Relaxed structures: Pm-3m BaNbO3(111) on R-3c GaF3(0001)

3 cells of BaNbO3(111) on 4 of GaF3(0001), with [11-2] along [1-210]; the film is strained by −3.5% and −3.5% in the plane and +3.4% along its normal. The learned potential PET-MAD placed the film on the substrate, for up to three pairs of terminations. DFT then relaxed up to 6 Å on each side of the interface, with the rest of the substrate held and the rest of the film rigid, and the same atoms of each slab alone.

The interface (15 Ba, 108 F, 36 Ga, 15 Nb and 45 O atoms), relaxed in r2SCAN+rVV10:
219
Lattice="-9.6583 0 0 4.8291 -8.3643 0 0 0 46.08" pbc="T T F"
F 2.479 -6.597 6.743
F 0.064 -2.415 6.743
F -1.402 -7.274 6.951
F -3.817 -3.092 6.951
F -4.212 -7.075 7.335
F -6.627 -2.893 7.335
Ga -2.645 -7.053 8.134
Ga -5.06 -2.871 8.134
Ga 2.52 -6.931 8.406
Ga 0.105 -2.749 8.406
F -0.621 -4.233 9.185
F -3.035 -0.051 9.185
F 1.489 -5.698 9.301
F -5.48 -4.319 9.295
F -0.926 -1.516 9.301
F -7.895 -0.137 9.295
F -0.976 -6.828 9.403
F -3.242 -5.717 9.383
F -3.391 -2.646 9.403
F -5.657 -1.535 9.383
F 3.972 -6.907 9.482
F 1.558 -2.725 9.482
Ga -0.062 -5.63 10.431
Ga -2.477 -1.447 10.431
Ga -4.754 -5.56 10.482
Ga -7.169 -1.378 10.482
F 0.671 -6.984 11.537
F -6.333 -5.432 11.547
F 0.876 -4.367 11.509
F -1.744 -2.802 11.537
F -8.748 -1.25 11.547
F -1.539 -0.184 11.509
F -4.156 -6.976 11.572
F -1.544 -5.421 11.562
F -3.943 -4.28 11.571
F -6.571 -2.794 11.572
F -3.959 -1.239 11.562
F -6.358 -0.098 11.571
Ga 2.405 -4.194 12.642
Ga -0.009 -0.012 12.642
Ga 0.004 -8.352 12.665
Ga -2.41 -4.17 12.665
F -3.293 -8.237 13.745
F 1.536 -8.237 13.745
F -0.879 -7.098 13.745
F 3.951 -7.098 13.745
F -3.072 -5.576 13.745
F 1.757 -5.576 13.745
F -5.708 -4.054 13.745
F -0.879 -4.054 13.745
F -3.293 -2.916 13.745
F 1.536 -2.916 13.745
F -5.487 -1.394 13.745
F -0.657 -1.394 13.745
Ga -2.415 -6.97 14.844
Ga 2.415 -6.97 14.844
Ga -4.829 -2.788 14.844
Ga 0 -2.788 14.844
F -3.95 -6.843 15.943
F 0.879 -6.843 15.943
F -1.536 -5.704 15.943
F 3.293 -5.704 15.943
F -4.172 -4.182 15.943
F 0.657 -4.182 15.943
F -6.365 -2.66 15.943
F -1.536 -2.66 15.943
F -3.951 -1.522 15.943
F 0.879 -1.522 15.943
F -6.586 0 15.943
F -1.757 0 15.943
Ga -4.829 -5.576 17.042
Ga 0 -5.576 17.042
Ga -7.244 -1.394 17.042
Ga -2.415 -1.394 17.042
F -5.487 -6.97 18.14
F -0.657 -6.97 18.14
F -3.293 -5.449 18.14
F 1.536 -5.449 18.14
F -5.708 -4.31 18.14
F -0.879 -4.31 18.14
F -7.901 -2.788 18.14
F -3.072 -2.788 18.14
F -5.708 -1.266 18.14
F -0.879 -1.266 18.14
F -8.122 -0.128 18.14
F -3.293 -0.128 18.14
Ga -2.415 -4.182 19.239
Ga 2.415 -4.182 19.239
Ga -4.829 0 19.239
Ga 0 0 19.239
F -1.536 -8.237 20.338
F 3.293 -8.237 20.338
F -3.95 -7.098 20.338
F 0.879 -7.098 20.338
F -1.757 -5.576 20.338
F 3.072 -5.576 20.338
F -3.95 -4.054 20.338
F 0.879 -4.054 20.338
F -6.365 -2.916 20.338
F -1.536 -2.916 20.338
F -4.172 -1.394 20.338
F 0.657 -1.394 20.338
Ga -2.418 -6.995 21.446
Ga 2.41 -6.946 21.431
Ga -4.823 -2.78 21.422
Ga -0.004 -2.793 21.423
F -0.857 -1.457 22.435
F 1.737 -8.32 22.538
F -5.675 -6.83 22.471
F -3.282 -5.687 22.5
F -5.505 -4.178 22.483
F -0.652 -4.182 22.52
F -3.302 -2.61 22.528
F -0.922 -6.82 22.586
F 1.486 -5.748 22.57
F 1.497 -2.674 22.571
F -5.708 -1.566 22.559
F -7.873 -0.052 22.561
Ga -4.816 -5.537 23.562
Ga -2.358 -1.32 23.555
Ga -0.062 -5.553 23.691
Ga -7.232 -1.5 23.678
F -1.591 -2.678 24.54
F -1.354 -0.073 24.603
F -4.011 -6.859 24.709
F -6.309 -5.605 24.654
F -4.023 -4.234 24.687
F -6.373 -0.212 24.72
F -1.585 -5.293 24.777
F 0.884 -4.378 24.79
F -6.647 -2.926 24.771
F -3.763 -1.21 24.835
F 0.55 -6.922 24.895
F -8.74 -1.28 24.898
Ga -4.692 -8.196 25.737
Ga -2.499 -3.851 25.764
Ga -4.887 -0.053 25.925
Ga 2.423 -4.449 25.952
F -3.303 -8.102 27.007
F 3.564 -7.994 26.983
F -4.662 -5.861 27.157
F 0.108 -3.255 27.166
F -7.041 -2.161 27.19
F -1.713 -5.452 27.47
Nb 3.338 -6.143 28.244
Nb -1.51 -3.538 28.281
Nb -6.428 -0.611 28.261
O 1.673 -6.218 29.248
Ba -3.141 -0.613 29.25
O -0.793 -7.568 29.319
Ba -3.192 -6.228 29.348
O -3.149 -3.454 29.299
Ba 1.666 -3.387 29.297
O -0.852 -1.986 29.321
O -5.682 -4.752 29.399
O -5.511 -1.901 29.374
O 4.066 -7.493 29.474
O -7.956 -0.654 29.475
O -0.699 -4.672 29.59
Nb 0.088 -6.226 30.547
Nb -4.77 -3.383 30.533
Nb 0.029 -0.628 30.554
O -3.963 -7.618 31.814
O 0.889 -7.629 31.75
O -1.533 -6.228 31.803
Ba 3.29 -6.196 31.833
O -3.954 -4.817 31.773
O 0.911 -4.845 31.813
O -6.372 -3.394 31.796
Ba -1.55 -3.422 31.846
O 0.842 -2.052 31.785
O -3.939 -2.014 31.764
Ba -6.378 -0.631 31.83
O -1.556 -0.634 31.786
Nb -3.151 -6.207 32.979
Nb 1.674 -3.424 32.981
Nb -3.158 -0.627 32.988
O -2.35 -7.599 34.2
O 2.479 -7.599 34.2
O -4.765 -6.205 34.2
Ba 0.064 -6.205 34.2
O -2.35 -4.811 34.2
O 2.479 -4.811 34.2
Ba -4.765 -3.417 34.2
O 0.064 -3.417 34.2
O -7.179 -2.023 34.2
O -2.35 -2.023 34.2
O -4.765 -0.629 34.2
Ba 0.064 -0.629 34.2
Nb 3.283 -6.204 35.493
Nb -1.546 -3.416 35.493
Nb -6.375 -0.628 35.493
O -0.74 -7.596 36.532
O 4.09 -7.601 36.53
O 1.669 -6.205 36.531
O -5.569 -4.808 36.532
O -0.739 -4.813 36.53
O -3.16 -3.417 36.531
O -5.568 -2.025 36.53
O -0.74 -2.019 36.532
O -7.989 -0.629 36.531
Ba -3.157 -6.203 36.817
Ba 1.673 -3.415 36.817
Ba -3.157 -0.627 36.817
Nb 0.063 -6.203 38.065
Nb -4.766 -3.415 38.065
Nb 0.063 -0.626 38.065
O -3.967 -7.593 38.93
O 0.873 -7.594 38.928
O -1.549 -6.212 38.928
O -3.956 -4.806 38.928
O 0.862 -4.805 38.93
O -6.378 -3.424 38.928
O -3.967 -2.017 38.93
O 0.873 -2.018 38.928
O -1.549 -0.636 38.928
Ba 3.282 -6.2 39.392
Ba -1.547 -3.412 39.392
Ba -6.376 -0.623 39.392

The strained slab of Pm-3m BaNbO3(111) alone (15 Ba, 15 Nb and 45 O atoms), relaxed in r2SCAN+rVV10:
75
Lattice="-9.6583 0 0 4.8291 -8.3643 0 0 0 25.6" pbc="T T F"
Nb 3.252 -6.157 7.23
Nb -1.577 -3.369 7.23
Nb -6.406 -0.581 7.23
O 4.069 -7.567 8.148
O 1.623 -6.154 8.148
O -0.761 -4.778 8.148
O -3.206 -3.366 8.148
O -5.59 -1.99 8.148
O -8.035 -0.578 8.148
O -0.765 -7.537 8.161
O -5.594 -4.749 8.161
O -0.765 -1.961 8.161
Ba -3.187 -6.157 8.422
Ba 1.642 -3.369 8.422
Ba -3.187 -0.581 8.422
Nb 0.032 -6.158 9.445
Nb -4.797 -3.369 9.445
Nb 0.032 -0.582 9.445
O 0.844 -7.555 10.674
O -3.986 -7.541 10.674
O -1.584 -6.154 10.674
O -3.985 -4.767 10.674
O 0.843 -4.753 10.674
O -6.413 -3.365 10.674
O -3.986 -1.965 10.674
O 0.844 -1.979 10.674
O -1.584 -0.577 10.674
Ba 3.254 -6.154 10.795
Ba -1.575 -3.366 10.795
Ba -6.404 -0.578 10.795
Nb -3.185 -6.155 11.902
Nb 1.644 -3.366 11.902
Nb -3.186 -0.578 11.902
O -2.38 -7.548 13.116
O 2.449 -7.548 13.116
O -4.795 -6.154 13.116
Ba 0.035 -6.154 13.116
O -2.38 -4.76 13.116
O 2.449 -4.76 13.116
Ba -4.795 -3.366 13.116
O 0.035 -3.366 13.116
O -7.209 -1.972 13.116
O -2.38 -1.972 13.116
O -4.795 -0.578 13.116
Ba 0.035 -0.578 13.116
Nb 3.254 -6.153 14.408
Nb -1.576 -3.365 14.408
Nb -6.405 -0.577 14.408
O 4.06 -7.55 15.446
O -0.769 -7.544 15.447
O 1.64 -6.154 15.446
O -5.599 -4.756 15.447
O -0.769 -4.762 15.446
O -3.189 -3.366 15.446
O -5.598 -1.974 15.446
O -0.77 -1.968 15.447
O -8.018 -0.578 15.446
Ba -3.186 -6.152 15.733
Ba 1.643 -3.364 15.733
Ba -3.186 -0.576 15.733
Nb 0.033 -6.151 16.98
Nb -4.796 -3.363 16.98
Nb 0.033 -0.575 16.98
O -3.997 -7.542 17.846
O 0.843 -7.543 17.844
O -1.578 -6.161 17.843
O -3.986 -4.755 17.844
O 0.832 -4.754 17.846
O -6.407 -3.373 17.843
O -3.997 -1.966 17.846
O 0.843 -1.967 17.844
O -1.578 -0.585 17.843
Ba 3.253 -6.149 18.308
Ba -1.576 -3.36 18.308
Ba -6.405 -0.572 18.308

The interface (15 Ba, 108 F, 36 Ga, 15 Nb and 45 O atoms), relaxed in r2SCAN+rVV10:
219
Lattice="-9.6583 0 0 4.8291 -8.3643 0 0 0 46.08" pbc="T T F"
F 2.068 -6.608 6.56
F -0.347 -2.426 6.56
Ga 1.887 -6.741 8.262
Ga -0.528 -2.559 8.262
F -0.037 -6.668 8.722
F -2.451 -2.486 8.722
F -3.871 -5.138 8.803
F -6.285 -0.956 8.803
F 3.67 -6.696 9.001
F -0.715 -4.225 9.009
F 1.255 -2.514 9.001
F -3.13 -0.043 9.009
F 1.726 -5.182 9.266
F -0.689 -1 9.266
Ga -4.861 -5.651 10.12
Ga -7.276 -1.469 10.12
Ga 0.027 -5.488 10.159
Ga -2.387 -1.306 10.159
F -4.179 -7.064 11.121
F -6.594 -2.882 11.121
F 0.658 -6.936 11.227
F -1.561 -5.437 11.152
F -1.756 -2.754 11.227
F -3.976 -1.255 11.152
F -6.323 -5.428 11.265
F -3.998 -4.329 11.261
F -8.737 -1.246 11.265
F -6.412 -0.147 11.261
F 0.803 -4.255 11.364
F -1.612 -0.072 11.364
Ga -0.02 -8.357 12.29
Ga -2.435 -4.174 12.29
Ga 4.821 -8.356 12.352
Ga 2.406 -4.174 12.352
F -3.301 -8.225 13.422
F 1.505 -8.222 13.414
F -0.892 -7.105 13.412
F 3.966 -7.07 13.434
F -3.04 -5.587 13.399
F 1.765 -5.579 13.421
F -5.715 -4.043 13.422
F -0.91 -4.04 13.414
F -3.306 -2.922 13.412
F 1.552 -2.888 13.434
F -5.455 -1.405 13.399
F -0.649 -1.397 13.421
Ga -2.415 -6.97 14.52
Ga 2.415 -6.97 14.52
Ga -4.829 -2.788 14.52
Ga 0 -2.788 14.52
F -3.95 -6.843 15.619
F 0.879 -6.843 15.619
F -1.536 -5.704 15.619
F 3.293 -5.704 15.619
F -4.172 -4.182 15.619
F 0.657 -4.182 15.619
F -6.365 -2.66 15.619
F -1.536 -2.66 15.619
F -3.951 -1.522 15.619
F 0.879 -1.522 15.619
F -6.586 0 15.619
F -1.757 0 15.619
Ga -4.829 -5.576 16.718
Ga 0 -5.576 16.718
Ga -7.244 -1.394 16.718
Ga -2.415 -1.394 16.718
F -5.487 -6.97 17.817
F -0.657 -6.97 17.817
F -3.293 -5.449 17.817
F 1.536 -5.449 17.817
F -5.708 -4.31 17.817
F -0.879 -4.31 17.817
F -7.901 -2.788 17.817
F -3.072 -2.788 17.817
F -5.708 -1.266 17.817
F -0.879 -1.266 17.817
F -8.122 -0.128 17.817
F -3.293 -0.128 17.817
Ga -2.415 -4.182 18.916
Ga 2.415 -4.182 18.916
Ga -4.829 0 18.916
Ga 0 0 18.916
F -1.536 -8.237 20.015
F 3.293 -8.237 20.015
F -3.95 -7.098 20.015
F 0.879 -7.098 20.015
F -1.757 -5.576 20.015
F 3.072 -5.576 20.015
F -3.95 -4.054 20.015
F 0.879 -4.054 20.015
F -6.365 -2.916 20.015
F -1.536 -2.916 20.015
F -4.172 -1.394 20.015
F 0.657 -1.394 20.015
Ga -2.415 -6.97 21.113
Ga 2.415 -6.97 21.113
Ga -4.829 -2.788 21.113
Ga 0 -2.788 21.113
F -5.71 -1.465 22.138
F -5.706 -6.811 22.21
F -3.284 -5.666 22.165
F -5.499 -4.203 22.157
F -0.626 -4.187 22.217
F -8.113 -2.671 22.179
F -3.322 -2.681 22.24
F -7.891 -0.001 22.198
F -3.049 -0.026 22.191
F -0.917 -6.82 22.266
F 1.528 -5.774 22.262
F -0.921 -1.612 22.269
Ga -4.799 -5.537 23.271
Ga -7.222 -1.416 23.256
Ga -0.007 -5.558 23.36
Ga -2.47 -1.425 23.366
F -6.388 -2.872 24.125
F -4.027 -6.954 24.247
F -8.815 -1.263 24.306
F -4.119 -1.268 24.292
F -1.53 -0.062 24.284
F -4.006 -4.263 24.41
F 0.979 -4.277 24.363
F 0.559 -6.954 24.543
F -6.323 -5.501 24.451
F -1.518 -5.352 24.454
F -6.481 -0.187 24.521
F -1.915 -2.766 24.637
Ga -4.772 -8.262 25.31
Ga -7.071 -4.096 25.403
Ga -4.938 -0.072 25.54
Ga -2.555 -4.284 25.67
F -7.583 -2.468 26.146
F -3.307 -0.286 26.388
F -5.457 -6.966 26.483
F -0.877 -1.057 26.531
F -3.233 -5.598 26.64
F -0.763 -7.181 26.845
F 1.507 -4.861 26.775
F -5.727 -4.102 26.774
F -8.318 -0.026 26.819
F -1.02 -4.375 26.873
F -5.511 -1.333 26.889
F -3.236 -2.986 26.99
Ga 0.602 -2.651 27.35
Ga 2.147 -7.314 27.569
Nb 4.59 -8.263 28.326
Nb -0.018 -5.675 28.306
Nb -4.92 -2.847 28.318
Ba -6.64 -0.028 29.18
O -4.216 -6.967 29.424
O -1.659 -5.699 29.418
O -6.564 -2.791 29.377
O -4.169 -1.472 29.436
O 0.686 -4.272 29.473
O -4.168 -4.193 29.459
Ba -1.755 -2.877 29.487
O 0.604 -1.309 29.61
O 0.57 -7.031 29.678
Ba 3.135 -5.513 29.705
O -1.715 -0.152 29.714
Nb -3.312 -5.645 30.633
Nb 1.468 -2.799 30.665
Nb -3.387 -0.083 30.733
O -2.534 -7.06 31.887
O -4.943 -5.632 31.921
Ba -0.139 -5.65 31.944
O -2.523 -4.254 31.905
O 2.285 -4.223 31.92
O -0.143 -2.852 31.918
O -7.368 -1.458 31.925
O 2.273 -7.039 31.964
Ba -4.971 -2.854 31.969
O -2.588 -1.495 31.963
O -4.969 -0.101 31.97
Ba -0.132 -0.059 31.958
Nb 3.088 -5.642 33.133
Nb -1.741 -2.866 33.128
Nb -6.587 -0.065 33.118
O -0.941 -7.038 34.339
O 3.888 -7.038 34.339
Ba -3.356 -5.644 34.339
O 1.473 -5.644 34.339
O -5.77 -4.25 34.339
O -0.941 -4.25 34.339
O -3.356 -2.856 34.339
Ba 1.473 -2.856 34.339
O -5.77 -1.462 34.339
O -0.941 -1.462 34.339
O -8.185 -0.068 34.339
Ba -3.356 -0.068 34.339
Nb -0.137 -5.643 35.632
Nb -4.966 -2.855 35.632
Nb -0.137 -0.067 35.632
O -4.16 -7.035 36.671
O 0.67 -7.04 36.669
O -1.75 -5.644 36.67
O -4.159 -4.252 36.669
O 0.669 -4.247 36.671
O -6.58 -2.856 36.67
O -4.16 -1.458 36.671
O 0.67 -1.464 36.669
O -1.75 -0.068 36.67
Ba 3.082 -5.642 36.956
Ba -1.748 -2.854 36.956
Ba -6.577 -0.066 36.956
Nb -3.357 -5.642 38.204
Nb 1.472 -2.853 38.204
Nb -3.357 -0.065 38.204
O -2.547 -7.033 39.067
O 2.271 -7.032 39.069
O -4.969 -5.651 39.067
O -2.558 -4.244 39.069
O 2.282 -4.245 39.067
O -0.14 -2.863 39.067
O -7.387 -1.456 39.069
O -2.547 -1.457 39.067
O -4.969 -0.075 39.067
Ba -0.138 -5.639 39.531
Ba -4.967 -2.85 39.531
Ba -0.138 -0.062 39.531
